Relaxed crystal structures

NaGaCr2O4 (P-3m1), relaxed in r2SCAN+U:
{"group": "P-3m1", "cell": {"a": 2.94, "c": 11.469}, "sites": [["Na", "1a", 0, 0, 0], ["Ga", "1b", 0, 0, 0.5], ["Cr", "2d", "-1/3", "1/3", 0.2327], ["O", "2d", "1/3", "2/3", 0.1394], ["O", "2c", 0, 1, 0.6775]]}

NaGaCr2O4 (P21/m), relaxed in r2SCAN+U:
{"group": "P2_1/m", "cell": {"a": 5.126, "b": 5.953, "c": 6.498, "beta": 108.34}, "sites": [["Na", "2c", 0, 0, 0.5], ["Ga", "2e", 0.4644, 0.25, 0.3877], ["Cr", "2e", -0.0131, 0.25, -0.0178], ["Cr", "2b", 0.5, 0, 0], ["O", "2e", 0.7265, 0.25, 0.1751], ["O", "2e", 0.2592, 0.25, 0.8266], ["O", "4f", 0.2306, 0.0202, 0.1655]]}

NaGaCr2O4 (R3m), relaxed in r2SCAN+U:
{"group": "R3m", "cell": {"a": 5.879, "c": 71.512}, "sites": [["Ga", "3a", 0, 0, -0.001], ["Ga", "9b", 0.4958, 0.5042, 0.0076], ["O", "3a", 0, 0, 0.0358], ["O", "9b", 0.5007, 0.4993, 0.0354], ["Cr", "3a", "2/3", "1/3", 0.0499], ["Cr", "9b", 0.165, 0.835, 0.0498], ["O", "3a", "1/3", "2/3", 0.0648], ["O", "9b", 0.8329, 0.1671, 0.065], ["Na", "3a", 0, 0, 0.0868], ["Na", "9b", 0.4995, 0.5005, 0.0868], ["O", "3a", "2/3", "1/3", 0.1096], ["O", "9b", 0.1668, 0.8332, 0.1097], ["Cr", "3a", "1/3", "2/3", 0.1245], ["Cr", "9b", 0.8332, 0.1668, 0.1244], ["O", "3a", 0, 0, 0.1395], ["O", "9b", 0.5002, 0.4998, 0.1396], ["Na", "3a", "2/3", "1/3", 0.1615], ["Na", "9b", 0.1655, 0.8345, 0.1614], ["O", "3a", "1/3", "2/3", 0.1835], ["O", "9b", 0.8369, 0.1631, 0.1846], ["Cr", "3a", 0, 0, 0.2007], ["Cr", "9b", 0.4995, 0.5005, 0.1985], ["O", "3a", "2/3", "1/3", 0.2139], ["O", "9b", 0.1777, 0.8223, 0.2137], ["Cr", "3a", "1/3", "2/3", 0.2315], ["Ga", "3a", "2/3", "1/3", 0.2404], ["O", "3a", 0, 0, 0.2516], ["O", "9b", 0.4905, 0.5095, 0.2482], ["Cr", "9b", 0.1628, 0.8372, 0.2653], ["O", "3a", "1/3", "2/3", 0.2786], ["O", "9b", 0.84, 0.16, 0.2808], ["Ga", "3a", "2/3", "1/3", 0.2941], ["Ga", "3a", 0, 0, 0.3021], ["Ga", "3a", "1/3", "2/3", 0.3079]]}

NaGaCr2O4 (R3m), relaxed in r2SCAN+U:
{"group": "R3m", "cell": {"a": 5.893, "c": 88.32}, "sites": [["Ga", "3a", 0, 0, 0], ["Ga", "9b", 0.5, 0.5, 0], ["O", "3a", 0, 0, 0.0229], ["O", "9b", 0.5, 0.5, 0.023], ["Cr", "3a", "1/3", "2/3", 0.0346], ["Cr", "9b", 0.8333, 0.1667, 0.0346], ["O", "3a", "2/3", "1/3", 0.0467], ["O", "9b", 0.1667, 0.8333, 0.0467], ["Na", "3a", 0, 0, 0.0647], ["Na", "9b", 0.5, 0.5, 0.0647], ["O", "3a", "1/3", "2/3", 0.0829], ["O", "9b", 0.8332, 0.1668, 0.0829], ["Cr", "3a", "2/3", "1/3", 0.095], ["Cr", "9b", 0.1667, 0.8333, 0.0949], ["O", "3a", 0, 0, 0.107], ["O", "9b", 0.4998, 0.5002, 0.1071], ["Na", "3a", "1/3", "2/3", 0.125], ["Na", "9b", 0.8346, 0.1654, 0.125], ["O", "3a", "2/3", "1/3", 0.1426], ["O", "9b", 0.1637, 0.8363, 0.1434], ["Cr", "3a", 0, 0, 0.1566], ["Cr", "9b", 0.5004, 0.4996, 0.1548], ["O", "3a", "1/3", "2/3", 0.1673], ["O", "9b", 0.822, 0.178, 0.1671], ["Cr", "3a", "2/3", "1/3", 0.1815], ["Ga", "3a", "1/3", "2/3", 0.1887], ["O", "3a", 0, 0, 0.1981], ["O", "9b", 0.5089, 0.4911, 0.195], ["Cr", "9b", 0.8371, 0.1629, 0.209], ["O", "3a", "2/3", "1/3", 0.2183], ["O", "9b", 0.1658, 0.8342, 0.2216], ["Ga", "3a", "1/3", "2/3", 0.2302], ["Na", "3a", 0, 0, 0.2386], ["Na", "3a", "2/3", "1/3", 0.2412], ["O", "3a", "1/3", "2/3", 0.2531], ["O", "9b", 0.8352, 0.1648, 0.2566], ["Cr", "3a", 0, 0, 0.2686], ["Cr", "9b", 0.4991, 0.5009, 0.2673], ["O", "3a", "2/3", "1/3", 0.2793], ["O", "9b", 0.1702, 0.8298, 0.2796], ["Ga", "3a", "2/3", "1/3", 0.3019], ["Ga", "9b", 0.1679, 0.8321, 0.3021]]}

NaGaCr2O4 (P3m1), relaxed in r2SCAN+U:
{"group": "P3m1", "cell": {"a": 5.889, "c": 29.561}, "sites": [["Ga", "1c", "2/3", "1/3", 0], ["Ga", "3d", 0.1668, 0.8332, 0], ["O", "1c", "2/3", "1/3", 0.0687], ["O", "3d", 0.1666, 0.8334, 0.0687], ["Cr", "1b", "1/3", "2/3", 0.1035], ["Cr", "3d", 0.8333, 0.1667, 0.1035], ["O", "1a", 0, 0, 0.1398], ["O", "3d", 0.5, 0.5, 0.1398], ["Na", "1c", "2/3", "1/3", 0.1933], ["Na", "3d", 0.1667, 0.8333, 0.1933], ["O", "1b", "1/3", "2/3", 0.248], ["O", "3d", 0.8332, 0.1668, 0.2479], ["Cr", "1a", 0, 0, 0.2836], ["Cr", "3d", 0.5001, 0.4999, 0.2838], ["O", "1c", "2/3", "1/3", 0.3203], ["O", "3d", 0.1664, 0.8336, 0.32], ["Na", "1b", "1/3", "2/3", 0.3734], ["Na", "3d", 0.8351, 0.1649, 0.3737], ["O", "1a", 0, 0, 0.4306], ["O", "3d", 0.4954, 0.5046, 0.4275], ["Cr", "1c", "2/3", "1/3", 0.4584], ["Cr", "3d", 0.1668, 0.8332, 0.4662], ["O", "1b", "1/3", "2/3", 0.5021], ["O", "3d", 0.8225, 0.1775, 0.4988], ["Cr", "1c", "2/3", "1/3", 0.5428], ["Ga", "1b", "1/3", "2/3", 0.5662], ["O", "1a", 0, 0, 0.5931], ["O", "3d", 0.5096, 0.4904, 0.5838], ["Cr", "3d", 0.837, 0.163, 0.6256], ["O", "1c", "2/3", "1/3", 0.6535], ["O", "3d", 0.1661, 0.8339, 0.6633], ["Ga", "1b", "1/3", "2/3", 0.6895], ["Na", "1a", 0, 0, 0.714], ["Na", "1c", "2/3", "1/3", 0.7219], ["O", "1b", "1/3", "2/3", 0.7573], ["O", "3d", 0.8353, 0.1647, 0.7679], ["Cr", "1a", 0, 0, 0.8037], ["Cr", "3d", 0.4991, 0.5009, 0.8], ["O", "1c", "2/3", "1/3", 0.8356], ["O", "3d", 0.1702, 0.8298, 0.8366], ["Ga", "1c", "2/3", "1/3", 0.9035], ["Ga", "3d", 0.1678, 0.8322, 0.904]]}

NaGaCr2O4 (I-42m), relaxed in r2SCAN+U:
{"group": "I-42m", "cell": {"a": 5.44, "c": 6.162}, "sites": [["Ga", "2a", 0, 0, 0], ["Na", "2b", 0, 0, 0.5], ["Cr", "4d", 0, 0.5, 0.25], ["O", "8i", 0.1905, 0.1905, 0.1874]]}

Na7GaCr10O20 (R3m), relaxed in r2SCAN+U:
{"group": "R3m", "cell": {"a": 5.915, "c": 77.605}, "sites": [["O", "3a", "1/3", "2/3", 0.0261], ["O", "9b", 0.8332, 0.1668, 0.0262], ["Cr", "3a", "2/3", "1/3", 0.0397], ["Cr", "9b", 0.1667, 0.8333, 0.0397], ["O", "3a", 0, 0, 0.0535], ["O", "9b", 0.4999, 0.5001, 0.0535], ["Na", "3a", "1/3", "2/3", 0.0738], ["Na", "9b", 0.8333, 0.1667, 0.0738], ["O", "3a", "2/3", "1/3", 0.0947], ["O", "9b", 0.1668, 0.8332, 0.0946], ["Cr", "3a", 0, 0, 0.1082], ["Cr", "9b", 0.4999, 0.5001, 0.1082], ["O", "3a", "1/3", "2/3", 0.1221], ["O", "9b", 0.8336, 0.1664, 0.122], ["Na", "3a", "2/3", "1/3", 0.1422], ["Na", "9b", 0.1648, 0.8352, 0.1423], ["O", "3a", 0, 0, 0.1641], ["O", "9b", 0.5048, 0.4952, 0.1629], ["Cr", "3a", "1/3", "2/3", 0.1745], ["Cr", "9b", 0.8331, 0.1669, 0.1775], ["O", "3a", "2/3", "1/3", 0.1911], ["O", "9b", 0.178, 0.822, 0.1899], ["Cr", "3a", "1/3", "2/3", 0.2066], ["Ga", "3a", "2/3", "1/3", 0.2156], ["O", "3a", 0, 0, 0.2257], ["O", "9b", 0.4902, 0.5098, 0.222], ["Cr", "9b", 0.1629, 0.8371, 0.238], ["O", "3a", "1/3", "2/3", 0.2484], ["O", "9b", 0.8334, 0.1666, 0.2521], ["Ga", "3a", "2/3", "1/3", 0.2624], ["Na", "3a", 0, 0, 0.2715], ["Na", "3a", "1/3", "2/3", 0.2746], ["O", "3a", "2/3", "1/3", 0.2879], ["O", "9b", 0.1651, 0.8349, 0.2919], ["Cr", "3a", 0, 0, 0.3055], ["Cr", "9b", 0.5007, 0.4993, 0.3042], ["O", "3a", "1/3", "2/3", 0.3181], ["O", "9b", 0.8305, 0.1695, 0.3184], ["Na", "3a", "2/3", "1/3", 0.3387], ["Na", "9b", 0.1673, 0.8327, 0.3386]]}
